Relaxed structures from a DFT study of B on C's site at the 30° Shockley partial in C (Fd-3m)

They can include metastable forms and reference structures, such as a clean host or a free molecule. Learned potentials proposed many of the starting structures, and made any amorphous part.

The defect in the dipole's cell (BC575, charge -1), relaxed in r2SCAN:
576
Lattice="13.4648 -12.3769 0.6472 12.7765 12.3769 -0.4994 0 0 10.0687" pbc="T T T"
C 7.856 5.919 -0.176
C 10.813 3.852 -0.057
C 16.623 4.38 -0.075
C 12.256 5.909 -0.054
C 16.611 5.913 -0.087
C 9.328 6.431 -0.109
C 18.054 6.437 -0.131
C 9.34 7.983 -0.091
C 9.402 1.783 -0.024
C 13.774 1.8 0.009
C 10.848 2.31 -0.018
C 15.208 2.319 -0.014
C 15.181 3.859 -0.045
C 12.267 4.367 -0.045
C 13.711 6.421 -0.049
C 13.718 7.961 -0.034
C 10.816 8.487 -0.041
C 15.169 8.47 -0.044
C 10.855 10.031 0.009
C 15.192 10.01 -0.007
C 12.328 10.546 0.033
C 8.116 -0.292 0.133
C 12.399 -0.262 0.084
C 9.508 0.238 0.076
C 8.142 -1.853 0.205
C 18.381 -4.36 0.308
C 6.736 -3.941 0.311
C 6.734 -2.455 0.302
C 5.278 -4.427 0.372
C 19.854 -3.828 0.378
C 19.854 -2.253 0.362
C 3.85 -1.859 0.468
C 21.378 -1.772 0.605
C 3.884 -0.281 0.56
C 2.503 0.251 0.624
C 2.628 1.815 0.743
C 25.877 -0.263 0.764
C 24.458 0.266 0.8
C 4.129 2.317 0.805
C 21.504 -0.224 0.869
C 4.161 3.864 0.864
C 21.672 2.381 0.981
C 21.681 3.909 1.008
C 5.643 4.359 0.978
C 7.121 6.447 1.045
C 20.253 1.894 1.079
C 8.607 3.843 1.139
C 18.79 4.421 1.112
C 18.779 5.936 1.1
C 6.025 -0.436 1.201
C 7.182 1.745 1.155
C 15.945 1.811 1.242
C 8.638 2.295 1.187
C 17.372 2.332 1.207
C 13.003 3.854 1.224
C 17.355 3.874 1.171
C 10.07 4.366 1.179
C 14.45 4.369 1.214
C 10.062 5.914 1.168
C 14.438 5.907 1.205
C 11.526 6.425 1.2
C 15.886 6.421 1.185
C 11.537 7.969 1.218
C 15.889 7.954 1.194
C 13 8.479 1.235
C 14.578 -0.257 1.331
C 18.893 -0.205 1.315
C 11.659 0.251 1.333
C 16.008 0.265 1.304
C 11.593 1.795 1.266
C 13.036 2.313 1.257
C 13.034 10.023 1.278
C 14.491 10.537 1.28
C 11.749 -10.542 1.385
C 13.206 -10.028 1.387
C 13.239 -8.485 1.43
C 14.701 -7.975 1.447
C 13.235 -3.859 1.441
C 13.201 -2.318 1.407
C 10.288 -1.815 1.417
C 14.643 -1.801 1.398
C 10.228 -0.272 1.36
C 7.346 0.203 1.351
C 20.217 0.436 1.449
C 10.349 -7.96 1.47
C 10.354 -6.427 1.48
C 14.713 -6.43 1.465
C 11.801 -5.913 1.46
C 16.177 -5.919 1.496
C 11.789 -4.375 1.451
C 16.168 -4.371 1.486
C 8.887 -3.881 1.495
C 17.632 -3.848 1.525
C 8.861 -2.344 1.464
C 17.6 -2.3 1.478
C 6.008 -1.909 1.55
C 19.056 -1.748 1.509
C 19.118 -6.451 1.62
C 7.457 -5.934 1.559
C 7.451 -4.416 1.555
C 20.595 -4.364 1.687
C 4.556 -3.915 1.656
C 4.571 -2.393 1.672
C 22.079 -3.869 1.801
C 4.736 0.213 1.794
C 22.111 -2.324 1.86
C 23.612 -1.821 1.922
C 1.782 -0.271 1.864
C 0.363 0.258 1.901
C 23.736 -0.256 2.041
C 22.353 0.274 2.104
C 4.864 1.765 2.059
C 22.385 1.852 2.196
C 6.385 2.248 2.304
C 6.385 3.824 2.286
C 20.956 4.432 2.291
C 7.856 5.92 2.341
B 19.502 2.445 2.361
C 19.503 3.974 2.354
C 7.858 4.355 2.357
C 16.626 4.378 2.44
C 16.613 5.912 2.43
C 9.328 6.432 2.409
C 18.057 6.433 2.388
C 9.34 7.984 2.428
C 18.11 0.283 2.532
C 9.394 1.782 2.496
C 13.778 1.8 2.528
C 18.064 1.826 2.467
C 10.845 2.308 2.501
C 15.213 2.318 2.505
C 10.811 3.851 2.461
C 15.184 3.859 2.472
C 12.267 4.367 2.473
C 12.256 5.909 2.464
C 13.712 6.421 2.468
C 13.72 7.962 2.482
C 10.815 8.488 2.478
C 15.174 8.473 2.473
C 10.852 10.032 2.529
C 15.205 10.015 2.508
C 13.912 -10.551 2.631
C 12.406 -0.261 2.6
C 16.726 -0.253 2.59
C 9.469 0.24 2.607
C 13.839 0.256 2.58
C 12.324 10.546 2.554
C 11.045 -10.017 2.672
C 15.385 -10.036 2.656
C 11.068 -8.477 2.708
C 15.423 -8.492 2.706
C 12.519 -7.967 2.699
C 12.528 -6.427 2.714
C 13.982 -5.915 2.718
C 9.62 -4.385 2.741
C 13.971 -4.374 2.709
C 11.058 -3.863 2.71
C 15.424 -3.859 2.722
C 11.027 -2.324 2.677
C 15.388 -2.319 2.682
C 8.119 -1.835 2.727
C 12.462 -1.805 2.654
C 16.831 -1.793 2.689
C 8.024 -0.301 2.661
C 16.899 -7.988 2.755
C 8.19 -6.433 2.793
C 16.911 -6.436 2.774
C 9.63 -5.914 2.751
C 18.383 -5.924 2.841
C 18.381 -4.361 2.824
C 6.716 -3.899 2.833
C 6.701 -2.354 2.824
C 5.276 -4.42 2.892
C 19.857 -3.831 2.894
C 19.861 -2.263 2.874
C 3.885 -1.859 2.982
C 21.398 -1.78 3.111
C 3.988 -0.301 3.065
C 2.55 0.246 3.124
C 20.27 0.433 3.189
C 25.866 -0.263 3.292
C 21.58 -0.229 3.321
C 24.447 0.267 3.328
C 2.639 1.811 3.254
C 4.134 2.309 3.317
C 4.164 3.861 3.378
C 21.68 2.389 3.5
C 21.684 3.912 3.519
C 5.645 4.358 3.493
C 20.274 1.885 3.578
C 18.79 4.42 3.633
C 18.779 5.936 3.636
C 7.121 6.447 3.563
C 7.16 1.738 3.682
C 8.631 2.289 3.707
C 17.366 2.332 3.722
C 8.603 3.84 3.657
C 13.004 3.854 3.741
C 17.354 3.874 3.691
C 10.069 4.364 3.696
C 14.45 4.369 3.731
C 10.061 5.912 3.685
C 14.438 5.907 3.722
C 11.526 6.424 3.717
C 15.884 6.42 3.702
C 11.538 7.968 3.735
C 15.887 7.952 3.713
C 18.966 -0.206 3.763
C 11.662 0.251 3.842
C 16.001 0.263 3.832
C 11.595 1.795 3.782
C 15.942 1.81 3.776
C 13.037 2.313 3.774
C 13.002 8.479 3.751
C 13.036 10.022 3.792
C 14.495 10.537 3.793
C 11.746 -10.542 3.906
C 13.204 -10.028 3.906
C 13.238 -8.484 3.948
C 13.2 -2.319 3.926
C 10.29 -1.815 3.929
C 14.641 -1.802 3.918
C 10.235 -0.27 3.868
C 14.575 -0.258 3.858
C 7.27 0.202 3.936
C 10.35 -7.958 3.986
C 14.701 -7.974 3.964
C 10.355 -6.426 3.997
C 14.713 -6.429 3.983
C 11.801 -5.913 3.978
C 16.177 -5.918 4.014
C 11.789 -4.375 3.968
C 16.169 -4.369 4.003
C 8.887 -3.882 4.007
C 13.234 -3.86 3.959
C 17.635 -3.846 4.042
C 8.863 -2.345 3.975
C 17.606 -2.295 3.992
C 19.077 -1.742 4.016
C 19.118 -6.451 4.136
C 7.457 -5.935 4.069
C 7.451 -4.417 4.063
C 20.594 -4.362 4.205
C 4.552 -3.919 4.179
C 4.561 -2.4 4.208
C 5.983 -1.905 4.16
C 22.076 -3.866 4.321
C 22.105 -2.314 4.382
C 23.601 -1.816 4.445
C 1.793 -0.272 4.37
C 4.657 0.219 4.378
C 0.374 0.258 4.407
C 5.969 -0.433 4.524
C 23.691 -0.251 4.576
C 22.255 0.296 4.633
C 4.843 1.775 4.588
C 22.366 1.855 4.718
C 6.378 2.259 4.824
C 6.381 3.827 4.805
C 20.961 4.413 4.806
C 19.545 2.342 4.88
C 19.522 3.892 4.864
C 7.857 4.356 4.875
C 7.856 5.919 4.858
C 16.611 5.913 4.948
C 9.328 6.431 4.925
C 18.054 6.436 4.906
C 9.34 7.983 4.944
C 18.213 0.295 5.037
C 9.402 1.783 5.011
C 13.774 1.8 5.047
C 18.12 1.829 4.97
C 10.848 2.31 5.017
C 15.207 2.318 5.024
C 10.813 3.852 4.978
C 15.181 3.859 4.99
C 12.267 4.367 4.99
C 16.622 4.38 4.955
C 12.256 5.909 4.981
C 13.711 6.421 4.985
C 13.718 7.961 5
C 10.816 8.487 4.993
C 15.169 8.47 4.991
C 10.855 10.031 5.043
C 15.192 10.01 5.027
C 13.917 -10.551 5.145
C 12.399 -0.262 5.119
C 16.769 -0.245 5.093
C 9.508 0.238 5.11
C 13.831 0.255 5.099
C 12.329 10.546 5.068
C 11.041 -10.02 5.194
C 15.389 -10.037 5.17
C 11.066 -8.478 5.226
C 15.425 -8.493 5.221
C 12.519 -7.968 5.217
C 12.528 -6.427 5.231
C 13.983 -5.914 5.236
C 13.972 -4.372 5.227
C 11.055 -3.865 5.227
C 15.427 -3.856 5.239
C 11.023 -2.325 5.195
C 15.393 -2.313 5.198
C 8.142 -1.853 5.24
C 12.459 -1.805 5.172
C 16.844 -1.787 5.203
C 8.116 -0.292 5.168
C 16.9 -7.99 5.271
C 8.181 -6.437 5.31
C 16.912 -6.437 5.29
C 9.627 -5.919 5.269
C 9.615 -4.386 5.259
C 18.381 -4.36 5.342
C 6.736 -3.941 5.346
C 6.734 -2.455 5.337
C 18.383 -5.924 5.358
C 5.278 -4.427 5.41
C 19.855 -3.828 5.413
C 19.853 -2.252 5.394
C 3.85 -1.859 5.502
C 21.375 -1.769 5.639
C 3.884 -0.281 5.595
C 2.503 0.251 5.658
C 25.878 -0.263 5.798
C 24.46 0.266 5.835
C 2.628 1.815 5.777
C 4.129 2.317 5.839
C 21.504 -0.216 5.904
C 4.161 3.864 5.898
C 21.67 2.388 6.028
C 21.682 3.911 6.041
C 5.644 4.359 6.012
C 18.79 4.411 6.141
C 18.782 5.931 6.14
C 7.121 6.447 6.079
C 6.025 -0.436 6.236
C 7.182 1.745 6.189
C 20.229 1.907 6.155
C 8.638 2.295 6.221
C 17.379 2.338 6.234
C 8.607 3.843 6.173
C 17.353 3.876 6.203
C 10.07 4.366 6.213
C 14.45 4.369 6.248
C 10.062 5.913 6.203
C 14.438 5.907 6.239
C 11.526 6.425 6.234
C 15.885 6.421 6.219
C 15.888 7.954 6.229
C 18.893 -0.207 6.347
C 16.011 0.266 6.339
C 11.593 1.795 6.301
C 15.95 1.81 6.282
C 13.035 2.312 6.293
C 13.003 3.854 6.259
C 11.537 7.969 6.252
C 13 8.479 6.269
C 13.034 10.023 6.312
C 14.491 10.537 6.314
C 11.753 -10.541 6.42
C 13.208 -10.028 6.422
C 13.201 -2.318 6.442
C 14.644 -1.8 6.433
C 10.227 -0.272 6.395
C 14.579 -0.257 6.367
C 7.346 0.203 6.386
C 11.658 0.251 6.368
C 13.24 -8.485 6.464
C 10.351 -7.96 6.504
C 14.702 -7.974 6.481
C 10.354 -6.427 6.514
C 14.713 -6.43 6.499
C 11.801 -5.913 6.494
C 16.177 -5.918 6.531
C 11.789 -4.375 6.485
C 16.169 -4.37 6.52
C 8.886 -3.882 6.53
C 13.235 -3.859 6.475
C 8.861 -2.345 6.498
C 17.601 -2.3 6.512
C 10.288 -1.815 6.452
C 19.057 -1.749 6.544
C 20.214 0.433 6.498
C 7.456 -5.936 6.593
C 7.45 -4.417 6.59
C 17.632 -3.848 6.56
C 6.008 -1.908 6.584
C 19.118 -6.451 6.654
C 20.596 -4.363 6.721
C 4.556 -3.915 6.691
C 4.571 -2.392 6.707
C 22.079 -3.868 6.835
C 4.737 0.214 6.829
C 22.11 -2.321 6.894
C 1.782 -0.271 6.899
C 0.364 0.258 6.935
C 23.612 -1.82 6.956
C 23.738 -0.255 7.075
C 22.356 0.278 7.138
C 4.864 1.766 7.094
C 22.391 1.856 7.231
C 6.385 2.248 7.338
C 6.385 3.824 7.321
C 20.96 4.424 7.325
C 19.507 2.451 7.395
C 19.503 3.938 7.387
C 7.858 4.355 7.391
C 7.856 5.92 7.376
C 9.328 6.432 7.443
C 18.058 6.432 7.422
C 9.393 1.782 7.531
C 18.097 1.85 7.494
C 10.844 2.308 7.536
C 15.215 2.319 7.539
C 10.811 3.851 7.495
C 15.184 3.859 7.507
C 12.266 4.367 7.507
C 16.625 4.38 7.474
C 12.256 5.909 7.498
C 16.612 5.913 7.464
C 13.711 6.422 7.502
C 9.34 7.985 7.462
C 13.72 7.963 7.517
C 10.815 8.488 7.512
C 15.174 8.473 7.507
C 15.204 10.015 7.542
C 12.406 -0.261 7.635
C 16.731 -0.242 7.623
C 9.468 0.24 7.641
C 13.839 0.256 7.615
C 18.124 0.288 7.566
C 13.779 1.8 7.562
C 10.852 10.032 7.563
C 12.324 10.546 7.588
C 13.914 -10.55 7.666
C 11.05 -10.015 7.706
C 15.386 -10.036 7.69
C 11.071 -8.475 7.742
C 15.424 -8.492 7.74
C 12.521 -7.966 7.733
C 12.529 -6.426 7.748
C 13.972 -4.373 7.744
C 11.057 -3.865 7.744
C 11.026 -2.325 7.712
C 15.39 -2.315 7.717
C 12.462 -1.805 7.688
C 16.837 -1.787 7.723
C 8.024 -0.301 7.695
C 16.899 -7.988 7.79
C 8.183 -6.437 7.828
C 16.912 -6.436 7.808
C 9.628 -5.918 7.786
C 13.983 -5.914 7.753
C 9.618 -4.387 7.776
C 15.426 -3.857 7.756
C 8.119 -1.835 7.762
C 18.383 -5.924 7.875
C 5.277 -4.42 7.926
C 18.382 -4.36 7.859
C 6.716 -3.899 7.867
C 19.858 -3.831 7.929
C 6.701 -2.354 7.858
C 19.861 -2.263 7.909
C 3.885 -1.858 8.017
C 21.397 -1.779 8.145
C 3.988 -0.301 8.099
C 2.55 0.246 8.158
C 20.27 0.43 8.209
C 25.867 -0.263 8.326
C 2.64 1.811 8.288
C 21.583 -0.222 8.356
C 24.448 0.267 8.362
C 4.134 2.31 8.351
C 4.164 3.861 8.412
C 21.68 2.395 8.524
C 5.645 4.358 8.528
C 20.254 1.904 8.568
C 21.687 3.915 8.554
C 7.121 6.447 8.597
C 7.16 1.738 8.716
C 8.631 2.289 8.741
C 8.603 3.841 8.691
C 17.353 3.877 8.728
C 10.069 4.364 8.73
C 18.79 4.412 8.672
C 10.061 5.912 8.72
C 18.782 5.932 8.664
C 15.884 6.42 8.736
C 15.887 7.952 8.747
C 18.969 -0.205 8.799
C 11.594 1.795 8.815
C 15.948 1.811 8.805
C 13.036 2.313 8.808
C 17.377 2.339 8.76
C 13.003 3.854 8.775
C 14.45 4.369 8.765
C 14.437 5.907 8.756
C 11.526 6.424 8.751
C 11.538 7.968 8.769
C 13.001 8.479 8.786
C 13.036 10.022 8.827
C 14.495 10.537 8.827
C 11.749 -10.541 8.939
C 13.206 -10.027 8.94
C 10.234 -0.27 8.902
C 14.576 -0.256 8.891
C 11.662 0.251 8.876
C 16.004 0.265 8.866
C 13.239 -8.484 8.982
C 10.352 -7.957 9.02
C 14.702 -7.973 8.999
C 10.355 -6.426 9.031
C 14.713 -6.429 9.017
C 11.801 -5.912 9.012
C 16.178 -5.917 9.048
C 11.789 -4.375 9.003
C 16.17 -4.368 9.037
C 8.887 -3.883 9.041
C 13.235 -3.859 8.993
C 8.863 -2.345 9.01
C 13.201 -2.318 8.96
C 17.608 -2.293 9.027
C 10.29 -1.815 8.963
C 14.643 -1.8 8.952
C 7.27 0.202 8.97
C 7.457 -5.936 9.103
C 7.451 -4.417 9.097
C 17.636 -3.845 9.076
C 19.079 -1.742 9.052
C 19.118 -6.451 9.171
C 20.594 -4.362 9.24
C 4.552 -3.918 9.213
C 4.561 -2.399 9.242
C 5.982 -1.905 9.195
C 22.076 -3.866 9.355
C 22.106 -2.315 9.416
C 1.793 -0.272 9.405
C 4.657 0.22 9.412
C 0.374 0.258 9.441
C 23.601 -1.816 9.479
C 5.969 -0.433 9.559
C 23.691 -0.251 9.609
C 4.843 1.775 9.623
C 22.254 0.296 9.668
C 22.364 1.855 9.748
C 6.381 3.827 9.839
C 20.962 4.414 9.843
C 6.378 2.259 9.858
C 19.546 2.344 9.902
C 19.522 3.893 9.902
C 7.857 4.356 9.909
C 18.122 1.83 10.009
C 16.77 -0.244 10.127
C 13.831 0.256 10.133
C 18.214 0.297 10.074
C 13.917 -10.551 10.18
C 11.04 -10.021 10.221
C 15.389 -10.037 10.205
C 11.023 -2.325 10.229
C 15.393 -2.313 10.232
C 12.459 -1.805 10.206
C 16.845 -1.786 10.237
C 11.066 -8.478 10.26
C 15.425 -8.493 10.256
C 12.519 -7.968 10.251
C 16.9 -7.99 10.306
C 8.182 -6.437 10.345
C 12.528 -6.427 10.266
C 16.912 -6.437 10.325
C 9.627 -5.919 10.303
C 13.983 -5.914 10.27
C 9.615 -4.386 10.293
C 13.972 -4.372 10.261
C 11.055 -3.864 10.261
C 15.427 -3.856 10.273
C 18.383 -5.924 10.392
